Relaxed structures: P-3m1 Ge2Sb2Te5(0001) on Pca21 ZrO2(100)

5 cells of Ge2Sb2Te5(0001) on 3 of ZrO2(100), with [1-100] along [011]; the film is strained by +1.5% and −2.4% in the plane and +0.7% along its normal. The learned potential PET-MAD placed the film on the substrate, for up to three pairs of terminations. DFT then relaxed up to 6 Å on each side of the interface, with the rest of the substrate held and the rest of the film rigid, and the same atoms of each slab alone.

The strained slab of P-3m1 Ge2Sb2Te5(0001) alone (20 Ge, 20 Sb and 50 Te atoms), relaxed in r2SCAN+rVV10:
90
Lattice="5.0641 5.0854 0 -10.1283 5.0854 0 0 0 44.8" pbc="T T F"
Te 1.708 2.152 6.547
Te -5.381 4.186 6.546
Te -1.332 5.203 6.545
Te 2.72 6.222 6.547
Te -4.369 8.252 6.548
Sb -0.005 0.432 8.259
Sb -3.045 3.484 8.26
Sb 1.007 4.501 8.259
Sb -6.083 6.534 8.259
Sb -2.029 7.552 8.259
Te -0.699 2.777 10.286
Te 3.352 3.793 10.286
Te -7.788 4.811 10.286
Te -3.737 5.827 10.286
Te 0.314 6.846 10.287
Ge 1.628 2.063 11.952
Ge -5.462 4.097 11.952
Ge -1.411 5.114 11.952
Ge 2.64 6.131 11.952
Ge -4.449 8.166 11.952
Te -0.054 0.362 13.68
Te -3.092 3.414 13.68
Te 0.959 4.431 13.68
Te -6.131 6.465 13.68
Te -2.08 7.482 13.68
Ge -0.743 2.737 15.413
Ge 3.308 3.754 15.413
Ge -7.833 4.771 15.413
Ge -3.782 5.788 15.413
Ge 0.27 6.805 15.413
Te 1.618 2.043 17.078
Te -5.472 4.077 17.078
Te -1.421 5.095 17.078
Te 2.631 6.112 17.078
Te -4.459 8.146 17.078
Sb -0.08 0.344 19.118
Sb -3.119 3.395 19.118
Sb 0.932 4.412 19.118
Sb -6.157 6.446 19.118
Sb -2.106 7.463 19.118
Te -0.764 2.699 20.826
Te 3.288 3.716 20.826
Te -7.854 4.733 20.826
Te -3.802 5.75 20.826
Te 0.249 6.768 20.826
Te 1.666 2.094 23.97
Te -5.424 4.128 23.97
Te -1.373 5.145 23.97
Te 2.679 6.162 23.97
Te -4.411 8.196 23.97
Sb -0.042 0.386 25.683
Sb -3.081 3.437 25.683
Sb 0.971 4.454 25.683
Sb -6.119 6.488 25.683
Sb -2.068 7.505 25.683
Te -0.719 2.748 27.727
Te 3.333 3.765 27.727
Te -7.808 4.782 27.727
Te -3.757 5.8 27.727
Te 0.294 6.816 27.727
Ge 1.628 2.063 29.398
Ge -5.462 4.097 29.398
Ge -1.411 5.114 29.398
Ge 2.64 6.131 29.398
Ge -4.449 8.166 29.398
Te -0.054 0.362 31.126
Te -3.092 3.414 31.126
Te 0.959 4.431 31.126
Te -6.131 6.465 31.126
Te -2.08 7.482 31.126
Ge -0.743 2.737 32.858
Ge 3.308 3.754 32.858
Ge -7.833 4.771 32.858
Ge -3.782 5.788 32.858
Ge 0.27 6.805 32.858
Te 1.603 2.023 34.52
Te -5.487 4.057 34.52
Te -1.436 5.074 34.52
Te 2.615 6.091 34.52
Te -4.474 8.125 34.52
Sb -0.108 0.301 36.544
Sb -3.147 3.353 36.544
Sb 0.905 4.37 36.544
Sb -6.185 6.404 36.544
Sb -2.134 7.421 36.544
Te -0.801 2.64 38.255
Te 3.25 3.657 38.255
Te -7.891 4.674 38.255
Te -3.84 5.691 38.255
Te 0.212 6.709 38.255
